Relaxed structures: Im-3m Na(110) on P63/mmc Ti2InN(0001)

5 cells of Na(110) on 8 of Ti2InN(0001), with [1-10] along [11-20]; the film is strained by +3.6% and +1.5% in the plane and −1.6% along its normal. The learned potential PET-MAD placed the film on the substrate, for up to three pairs of terminations. DFT then relaxed up to 6 Å on each side of the interface, with the rest of the substrate held and the rest of the film rigid, and the same atoms of each slab alone.

The interface (In16N16Na20Ti32), relaxed in r2SCAN+rVV10:
84
Lattice="-6.1299 0 0 3.0649 -10.6173 0 0 0 38.4" pbc="T T F"
In -3.073 -8.86 7.544
In -0.008 -8.86 7.544
In -1.541 -6.206 7.544
In 1.524 -6.206 7.544
In -3.073 -3.551 7.544
In -0.008 -3.551 7.544
In -4.606 -0.897 7.544
In -1.541 -0.897 7.544
Ti -1.536 -9.737 10
Ti 1.529 -9.737 10
Ti -3.068 -7.083 10
Ti -0.003 -7.083 10
Ti -4.601 -4.428 10
Ti -1.536 -4.428 10
Ti -3.068 -1.774 10
Ti -0.003 -1.774 10
N -1.537 -7.966 11.109
N 1.528 -7.966 11.109
N -3.069 -5.312 11.109
N -0.004 -5.312 11.109
N -4.602 -2.658 11.109
N -1.537 -2.658 11.109
N -3.069 -0.003 11.109
N -0.004 -0.003 11.109
Ti -3.068 -8.851 12.211
Ti -0.003 -8.851 12.211
Ti -1.536 -6.197 12.211
Ti 1.529 -6.197 12.211
Ti -3.068 -3.543 12.211
Ti -0.003 -3.543 12.211
Ti -4.6 -0.888 12.211
Ti -1.536 -0.888 12.211
In -1.532 -9.732 14.567
In 1.532 -9.732 14.567
In -3.065 -7.078 14.567
In 0 -7.078 14.567
In -4.597 -4.424 14.567
In -1.533 -4.424 14.567
In -3.065 -1.77 14.567
In 0 -1.77 14.567
Ti 0.002 -8.851 16.954
Ti -3.062 -8.847 16.954
Ti -1.533 -6.194 16.954
Ti 1.537 -6.192 16.955
Ti -3.064 -3.539 16.957
Ti 0.004 -3.544 16.952
Ti -4.591 -0.885 16.955
Ti -1.535 -0.885 16.953
N -3.062 -10.611 18.058
N -1.537 -7.965 18.06
N 1.538 -7.96 18.061
N -3.064 -5.301 18.065
N 0.005 -5.314 18.057
N -4.592 -2.654 18.061
N -1.536 -2.655 18.059
N -3.061 -0.004 18.062
Ti -1.53 -9.733 19.148
Ti 1.542 -9.725 19.143
Ti -0.003 -7.091 19.127
Ti -1.516 -4.423 19.139
Ti -0.005 -1.762 19.112
Ti -3.066 -7.063 19.151
Ti -4.602 -4.419 19.157
Ti -3.064 -1.776 19.165
Na 0.272 -10.579 21.989
Na -2.772 -8.479 21.999
Na 0.323 -6.174 22.023
Na -2.785 -4.145 22.01
Na 0.333 -2.144 22.058
Na -2.939 -10.556 25.094
Na 0.128 -8.421 25.068
Na -2.939 -6.294 25.078
Na 0.125 -4.176 25.139
Na -2.939 -2.057 25.102
Na 0.113 -10.546 28.146
Na -2.952 -8.423 28.146
Na 0.113 -6.3 28.146
Na -2.952 -4.176 28.146
Na 0.113 -2.053 28.146
Na -2.951 -10.543 31.054
Na 0.113 -8.419 31.054
Na -2.952 -6.296 31.054
Na 0.113 -4.172 31.054
Na -2.951 -2.049 31.054

The strained slab of Im-3m Na(110) alone (Na20), relaxed in r2SCAN+rVV10:
20
Lattice="-6.1299 0 0 3.0649 -10.6173 0 0 0 22.4" pbc="T T F"
Na 0.119 -10.542 6.855
Na -2.951 -8.418 6.869
Na 0.113 -6.297 6.854
Na -2.944 -4.174 6.852
Na 0.111 -2.049 6.862
Na -2.968 -10.542 9.726
Na 0.1 -8.417 9.719
Na -2.962 -6.289 9.725
Na 0.096 -4.178 9.722
Na -2.967 -2.049 9.717
Na 0.106 -10.539 12.64
Na -2.959 -8.415 12.64
Na 0.106 -6.292 12.64
Na -2.959 -4.168 12.64
Na 0.106 -2.045 12.64
Na -2.959 -10.535 15.548
Na 0.106 -8.411 15.548
Na -2.959 -6.288 15.548
Na 0.106 -4.164 15.548
Na -2.959 -2.041 15.548

The interface (In16N16Na20Ti32), relaxed in r2SCAN+rVV10:
84
Lattice="-6.1299 0 0 3.0649 -10.6173 0 0 0 38.4" pbc="T T F"
Ti -3.063 -8.855 7.678
Ti 0.002 -8.855 7.678
Ti -1.531 -6.2 7.678
Ti 1.534 -6.2 7.678
Ti -3.063 -3.546 7.678
Ti 0.002 -3.546 7.678
Ti -4.595 -0.892 7.678
Ti -1.531 -0.892 7.678
N -1.532 -7.965 8.778
N 1.532 -7.965 8.778
N -3.065 -5.311 8.778
N 0 -5.311 8.778
N -4.597 -2.656 8.778
N -1.532 -2.656 8.778
N -3.065 -0.002 8.778
N 0 -0.002 8.778
Ti -1.532 -9.736 9.861
Ti 1.533 -9.736 9.861
Ti -3.064 -7.082 9.861
Ti 0.001 -7.082 9.861
Ti -4.597 -4.427 9.861
Ti -1.532 -4.427 9.861
Ti -3.064 -1.773 9.861
Ti 0.001 -1.773 9.861
In -3.065 -8.848 12.221
In 0 -8.848 12.221
In -1.532 -6.193 12.221
In 1.532 -6.193 12.221
In -3.065 -3.539 12.221
In 0 -3.539 12.221
In -4.597 -0.885 12.221
In -1.532 -0.885 12.221
Ti -1.535 -9.729 14.595
Ti 1.539 -9.729 14.594
Ti -3.063 -7.075 14.596
Ti 0.002 -7.075 14.594
Ti -4.589 -4.42 14.597
Ti -1.536 -4.419 14.596
Ti -3.063 -1.774 14.599
Ti 0.002 -1.766 14.595
N -1.529 -7.962 15.703
N 1.534 -7.961 15.704
N -3.063 -5.304 15.71
N 0.002 -5.311 15.694
N -4.593 -2.655 15.709
N -1.532 -2.655 15.71
N -6.128 -0.002 15.71
N -3.064 0 15.687
Ti 0.003 -8.858 16.798
Ti -3.061 -8.845 16.817
Ti -1.528 -6.191 16.807
Ti 1.531 -6.19 16.811
Ti -3.061 -3.541 16.845
Ti 0.005 -3.549 16.794
Ti -4.584 -0.884 16.809
Ti -1.545 -0.881 16.806
In -0.015 -1.771 19.093
In -0.008 -7.159 19.173
In -1.545 -9.751 19.285
In 1.561 -9.736 19.275
In -3.071 -7.022 19.251
In -4.626 -4.421 19.316
In -1.484 -4.432 19.279
In -3.072 -1.795 19.397
Na -2.99 -8.479 22.04
Na 0.102 -5.959 22.042
Na 0.077 -10.47 22.064
Na -2.981 -3.975 22.058
Na 0.127 -2.02 22.118
Na 0.064 -8.285 24.934
Na -2.999 -6.186 24.925
Na -2.999 -10.436 25.008
Na 0.064 -4.058 25.043
Na -2.997 -1.933 24.988
Na 0.064 -10.426 28.027
Na -3.001 -8.303 28.027
Na 0.064 -6.179 28.027
Na -3.001 -4.056 28.027
Na 0.064 -1.932 28.027
Na -3.001 -10.422 30.936
Na 0.064 -8.299 30.936
Na -3.001 -6.175 30.936
Na 0.064 -4.052 30.936
Na -3.001 -1.928 30.936
